Relaxed point defects in TiNb2C2 (C2/c)

Each is one defect in a periodic cell, named by the atoms that it adds and removes. Nearby atoms may have rearranged, and its site needn't be the most stable one. Unless it was free, the lattice is the bulk crystal's, which may come from another functional.

As in place of one C atom (AsC23Nb24Ti12), relaxed in r2SCAN:
60
Lattice="-3.4827 0 10.177 -9.8015 -4.7149 5.1083 19.6031 0 -10.2166" pbc="T T T"
Ti 12.914 -0.632 -6.386
As 11.071 -3.918 -5.085
C 11.177 -0.738 -5.123
Nb 9.385 -0.654 -3.845
Nb 14.739 -0.655 -3.846
Ti 9.21 -4.107 -3.692
Nb 12.174 -2.227 -3.716
C 7.58 -0.795 -2.562
C 7.547 -3.945 -2.514
C 12.956 -0.709 -2.513
Nb 5.793 -4.082 -1.276
Nb 3.171 -2.38 -1.312
Nb 8.477 -2.378 -1.27
Ti 5.852 -0.653 -1.298
Ti 11.185 -0.632 -1.281
C 4 -3.936 0
C 9.378 -3.934 -0.012
C 4.092 -0.778 -0.034
C 9.44 -0.789 -0.033
C 14.786 -0.773 -0.022
Ti 7.639 -4.068 1.244
Nb 4.98 -2.337 1.203
Nb 10.325 -2.346 1.236
Nb 7.639 -0.639 1.231
Ti 2.256 -4.011 1.275
Nb -0.474 -2.349 1.311
Nb 12.964 -0.668 1.251
Nb 2.374 -0.818 1.418
C 0.503 -3.938 2.536
C 5.865 -3.922 2.497
C 11.177 -0.795 2.532
C 5.805 -0.703 2.487
C 0.435 -0.79 2.58
Nb 6.7 -2.231 3.607
Nb -6.552 -4.102 3.746
Nb -1.296 -4.073 3.81
Nb 4.076 -4.013 3.831
Nb -3.964 -2.381 3.804
Nb 1.336 -2.375 3.849
Ti 4.076 -0.647 3.809
Ti -1.32 -0.661 3.856
C -3.097 -3.923 5.081
C 2.255 -3.931 5.102
C -3.068 -0.791 5.089
C 2.33 -0.785 5.066
Ti -4.844 -4.027 6.345
Nb -2.124 -2.342 6.323
Nb 0.526 -0.666 6.329
Ti 0.51 -4.08 6.356
Nb 3.161 -2.346 6.372
C -1.229 -3.931 7.612
C -1.278 -0.791 7.62
C -6.593 -3.93 7.659
Ti -3.14 -0.809 8.756
Nb -8.423 -4.052 8.928
Nb -3.04 -3.993 8.893
Nb -5.755 -2.365 8.962
C -4.837 -3.937 10.193
Ti -6.59 -4.084 11.448
C -8.3 -3.943 12.685
